Relaxed structures: Sr2PtZn

Films of Sr2PtZn were cut with (010) or (100) faces. Each has the bulk's composition, and bare surfaces. Indices refer to the conventional cell of the ordered crystal (P21/m). The in-plane lattice was held at the bulk's, and all atoms relaxed.

The (100) surface of Sr2PtZn (P21/m), 11.5 Å film, relaxed in r2SCAN:
16
Lattice="4.4477 0 0 0 8.8132 0 0 0 22.7016" pbc="T T F"
Zn 3.336 1.016 6.57
Sr 3.336 6.808 6.925
Sr 1.112 3.371 7.164
Pt 1.112 0.216 7.622
Pt 3.336 4.495 9.281
Sr 3.336 1.312 9.637
Sr 1.112 6.811 10.084
Zn 1.112 3.665 10.326
Zn 3.336 7.828 12.376
Sr 3.336 4.682 12.618
Sr 1.112 1.368 13.065
Pt 1.112 6.998 13.421
Pt 3.336 2.463 15.08
Sr 3.336 8.122 15.537
Sr 1.112 4.685 15.777
Zn 1.112 1.664 16.131

The (100) surface of Sr2PtZn (P21/m), 11.5 Å film, relaxed in PBEsol:
16
Lattice="4.4059 0 0 0 8.685 0 0 0 22.7016" pbc="T T F"
Zn 3.304 1.049 6.597
Sr 3.304 6.739 6.997
Sr 1.101 3.363 7.236
Pt 1.101 0.238 7.662
Pt 3.304 4.45 9.301
Sr 3.304 1.295 9.652
Sr 1.101 6.72 10.099
Zn 1.101 3.604 10.356
Zn 3.304 7.722 12.345
Sr 3.304 4.606 12.603
Sr 1.101 1.346 13.049
Pt 1.101 6.875 13.401
Pt 3.304 2.403 15.04
Sr 3.304 7.963 15.465
Sr 1.101 4.587 15.705
Zn 1.101 1.592 16.105
